Relaxed structures: GaSb/In0.8125Ga0.1875As0.0625Sb0.9375 on In0.3125Ga0.6875Sb(001)

Each layer is strained to the substrate's lattice, and an alloy is one quasirandom cell.

Bulk In0.8125Ga0.1875As0.0625Sb0.9375, strained in its (001) plane (1 As, 3 Ga, 13 In and 15 Sb atoms), relaxed in r2SCAN+rVV10:
32
Lattice="8.8247 0 0 0 8.8247 0 0 0 13.2152" pbc="T T T"
In 4.372 4.437 0.844
In 0.039 4.453 0.829
In 0.037 8.782 0.834
In 4.369 8.793 0.851
Sb 6.641 0.02 2.506
Sb 6.632 4.401 2.477
Sb 2.191 4.484 2.592
Sb 2.175 8.751 2.622
In 2.097 2.225 4.247
Ga 2.177 6.599 4.157
In 6.64 6.607 4.15
In 6.742 2.231 4.25
Sb 4.318 6.616 5.692
Sb 4.408 2.203 5.807
Sb 0.088 6.534 5.784
As 0.022 2.314 5.898
In 0.039 0.071 7.347
Ga 0.043 4.363 7.354
In 4.381 4.447 7.437
In 4.37 8.783 7.438
Sb 6.734 4.407 8.94
Sb 6.639 0.006 9.03
Sb 2.101 4.479 9.056
Sb 2.18 8.742 9.147
In 2.193 2.222 10.711
In 6.635 2.23 10.706
Ga 2.17 6.59 10.681
In 6.644 6.595 10.679
Sb 0.089 6.616 12.297
Sb 4.316 6.602 12.27
Sb 0.011 2.205 12.418
Sb 4.404 2.212 12.393

A superlattice of the two layers (2 As, 28 Ga, 20 In and 46 Sb atoms), relaxed in r2SCAN:
96
Lattice="8.8247 0 0 0 8.8247 0 0 0 37.7852" pbc="T T T"
Ga 0.015 0.079 0.696
Ga 0.015 4.323 0.688
Ga 4.396 4.421 0.771
Ga 4.395 8.811 0.773
Sb 2.187 0.021 2.249
Sb 2.186 4.389 2.245
Sb 6.636 4.412 2.211
Sb 6.635 8.822 2.215
Ga 6.619 2.206 3.715
Ga 2.178 6.616 3.717
Ga 6.646 6.616 3.714
Ga 2.204 2.206 3.76
Sb 4.421 2.205 5.23
Sb 8.814 2.205 5.234
Sb 4.413 6.616 5.191
Sb 8.823 6.617 5.241
Ga 8.821 0.001 6.73
Ga 4.415 4.42 6.713
Ga 8.821 4.41 6.729
Ga 4.415 8.814 6.713
Sb 2.208 4.414 8.215
Sb 6.615 4.416 8.22
Sb 2.208 8.822 8.217
Sb 6.615 8.82 8.222
Ga 2.207 2.207 9.713
Ga 6.616 2.207 9.713
Ga 2.205 6.617 9.719
Ga 6.618 6.617 9.719
Sb 4.412 2.209 11.208
Sb 8.823 2.209 11.214
Sb 4.414 6.618 11.213
Sb 8.822 6.617 11.219
Ga 4.415 0.004 12.702
Ga 8.821 0.001 12.714
Ga 4.415 4.411 12.709
Ga 8.821 4.414 12.725
Sb 6.611 0.008 14.211
Sb 2.215 4.418 14.208
Sb 6.608 4.41 14.224
Sb 2.212 8.823 14.196
Ga 2.212 2.203 15.689
Ga 6.612 2.203 15.733
Ga 2.225 6.627 15.709
Ga 6.598 6.627 15.71
Sb 0.023 2.203 17.186
Sb 4.388 2.191 17.214
Sb 4.411 6.638 17.237
Sb 8.824 6.626 17.158
In 0.023 4.429 18.87
In 4.387 4.4 18.922
In 0.022 8.813 18.887
In 4.386 0.017 18.986
Sb 6.664 0.057 20.607
Sb 6.642 4.372 20.555
Sb 2.18 4.483 20.637
Sb 2.154 8.759 20.689
Ga 2.172 6.597 22.214
In 6.648 6.605 22.198
In 2.093 2.234 22.311
In 6.749 2.242 22.366
Sb 4.322 6.614 23.744
Sb 0.087 6.531 23.847
Sb 4.397 2.205 23.884
As 0.037 2.314 23.987
In 0.04 0.063 25.422
Ga 0.049 4.365 25.423
In 4.383 4.455 25.506
In 4.368 8.776 25.503
Sb 6.739 4.409 27.006
Sb 6.637 0.006 27.101
Sb 2.103 4.483 27.122
Sb 2.181 8.74 27.219
Ga 2.17 6.587 28.75
In 6.649 6.591 28.748
In 2.19 2.227 28.776
In 6.642 2.236 28.776
Sb 4.316 6.588 30.327
Sb 0.094 6.61 30.37
Sb 0.015 2.208 30.497
Sb 4.404 2.228 30.45
In 4.365 4.439 32.138
In 0.045 4.456 32.132
In 0.044 8.775 32.122
In 4.364 8.792 32.088
Sb 6.616 0.003 33.747
Sb 6.627 4.41 33.769
Sb 2.195 4.489 33.908
Sb 2.206 8.744 33.885
In 6.614 6.626 35.433
In 2.114 2.199 35.526
In 6.717 2.201 35.486
Ga 2.205 6.623 35.46
Sb 0.08 6.623 37.039
Sb 4.423 2.203 37.109
As 8.818 2.195 37.115
Sb 4.329 6.618 37.05
